Relaxed structures: I4/mmm In(110) on P6/mmm CoSn(20-21)

9 cells of In(110) on 2 of CoSn(20-21), with [1-1-1] along [11-2-6]; the film is strained by +2.4% and −2.4% in the plane and +0.1% along its normal. The learned potential PET-MAD placed the film on the substrate, for up to three pairs of terminations. DFT then relaxed up to 6 Å on each side of the interface, with the rest of the substrate held and the rest of the film rigid, and the same atoms of each slab alone.

The interface (Co36In45Sn36), relaxed in r2SCAN+rVV10:
117
Lattice="-2.6155 9.4985 0 -10.4619 0 0 0 0 35.84" pbc="T T F"
Sn -10.473 6.163 6.938
Sn -5.242 6.163 6.938
Sn -7.849 1.806 7.44
Sn -2.618 1.806 7.44
Co -10.464 8.693 7.406
Co -5.233 8.693 7.406
Sn -7.852 8.83 7.392
Sn -2.621 8.83 7.392
Co -9.059 4.119 7.589
Co -6.647 4.117 7.589
Co -3.828 4.119 7.589
Co -1.416 4.117 7.589
Sn -10.465 2.543 8.951
Sn -5.234 2.543 8.951
Co -9.124 0.406 9.351
Co -6.576 0.405 9.35
Co -3.893 0.406 9.351
Co -1.345 0.405 9.35
Co -10.464 5.135 9.383
Co -5.233 5.135 9.383
Sn -7.85 5.215 9.457
Sn -2.619 5.215 9.457
Sn -10.463 7.67 9.668
Sn -5.232 7.67 9.668
Sn -7.848 8.449 11.006
Sn -2.617 8.449 11.006
Co -10.464 1.5 11.326
Sn -7.849 1.511 11.33
Co -5.233 1.5 11.326
Sn -2.618 1.511 11.33
Co -11.76 6.257 11.378
Co -9.167 6.258 11.379
Co -6.529 6.257 11.378
Co -3.936 6.258 11.379
Sn -10.462 4.039 11.668
Sn -5.231 4.039 11.668
Sn -7.837 4.801 13.03
Sn -2.625 4.782 13.009
Co -9.129 2.583 13.33
Co -6.55 2.584 13.348
Co -3.915 2.577 13.345
Co -1.327 2.58 13.325
Sn -10.453 7.32 13.338
Sn -5.236 7.328 13.323
Co -2.608 7.345 13.342
Co -7.853 7.351 13.382
Sn -10.452 0.406 13.645
Sn -5.234 0.408 13.655
Sn -7.854 1.125 15.047
Sn -2.595 1.127 15.033
Co -3.931 8.4 15.246
Sn -10.465 3.616 15.256
Co -7.838 3.692 15.322
Co -2.628 3.682 15.326
Co -11.737 8.396 15.263
Co -9.164 8.432 15.323
Co -6.512 8.43 15.287
Sn -5.229 3.592 15.389
Sn -7.84 6.25 15.73
Sn -2.617 6.218 15.654
Sn -5.21 6.986 16.962
Sn -5.214 0.236 17.112
Sn -10.47 7.014 17.073
Co -9.265 4.738 17.2
Co -11.688 4.766 17.195
Sn -2.598 9.329 17.221
Co -7.925 0.044 17.427
Co -2.492 0.036 17.373
Co -6.517 4.741 17.37
Co -3.919 4.776 17.37
Sn -7.961 2.638 17.68
Sn -2.497 2.643 17.686
In -5.219 2.803 18.805
In -2.33 6.067 19.115
In -10.551 3.725 19.322
In -8.113 5.607 19.278
In -6.396 8.44 19.44
In -9.318 8.398 19.525
In -5.197 5.632 19.658
In -1.537 0.746 19.815
In -8.899 0.871 19.859
In -4.26 1.387 21.34
In -2.338 8.094 21.538
In -7.614 3.332 21.596
In -11.667 5.241 21.874
In -8.656 6.461 22.045
In -10.828 2.247 22.083
In -4.351 4.334 22.101
In -5.373 7.657 22.093
In -6.947 0.179 22.178
In -1.518 0.233 24.237
In -8.783 1.288 24.237
In -5.587 2.344 24.237
In -2.39 3.399 24.237
In -9.655 4.454 24.237
In -6.458 5.51 24.237
In -3.262 6.565 24.237
In -10.527 7.621 24.237
In -7.33 8.676 24.237
In -6.748 0.226 26.556
In -3.551 1.281 26.556
In -10.816 2.336 26.556
In -7.62 3.392 26.556
In -4.423 4.447 26.556
In -11.688 5.503 26.556
In -8.492 6.558 26.556
In -5.295 7.613 26.556
In -12.56 8.669 26.556
In -1.516 0.232 28.903
In -8.781 1.288 28.903
In -5.585 2.343 28.903
In -2.388 3.398 28.903
In -9.653 4.454 28.903
In -6.456 5.509 28.903
In -3.26 6.564 28.903
In -10.525 7.62 28.903
In -7.328 8.675 28.903

The strained slab of I4/mmm In(110) alone (In45), relaxed in r2SCAN+rVV10:
45
Lattice="-2.6155 9.4985 0 -10.4619 0 0 0 0 22.4" pbc="T T F"
In -1.518 0.228 6.366
In -8.784 1.283 6.366
In -5.587 2.338 6.366
In -2.39 3.394 6.366
In -9.655 4.449 6.366
In -6.458 5.504 6.366
In -3.262 6.56 6.366
In -10.527 7.615 6.366
In -7.33 8.671 6.366
In -6.75 0.225 8.824
In -3.553 1.28 8.824
In -10.818 2.336 8.824
In -7.621 3.391 8.824
In -4.425 4.446 8.824
In -11.69 5.502 8.824
In -8.493 6.557 8.824
In -5.297 7.612 8.824
In -12.562 8.668 8.824
In -1.518 0.225 11.2
In -8.783 1.281 11.2
In -5.587 2.336 11.2
In -2.39 3.391 11.2
In -9.655 4.447 11.2
In -6.458 5.502 11.2
In -3.262 6.558 11.2
In -10.527 7.613 11.2
In -7.33 8.668 11.2
In -6.748 0.218 13.52
In -3.551 1.273 13.52
In -10.817 2.329 13.52
In -7.62 3.384 13.52
In -4.423 4.439 13.52
In -11.688 5.495 13.52
In -8.492 6.55 13.52
In -5.295 7.606 13.52
In -12.56 8.661 13.52
In -1.516 0.224 15.867
In -8.781 1.28 15.867
In -5.585 2.335 15.867
In -2.388 3.39 15.867
In -9.653 4.446 15.867
In -6.457 5.501 15.867
In -3.26 6.557 15.867
In -10.525 7.612 15.867
In -7.328 8.668 15.867
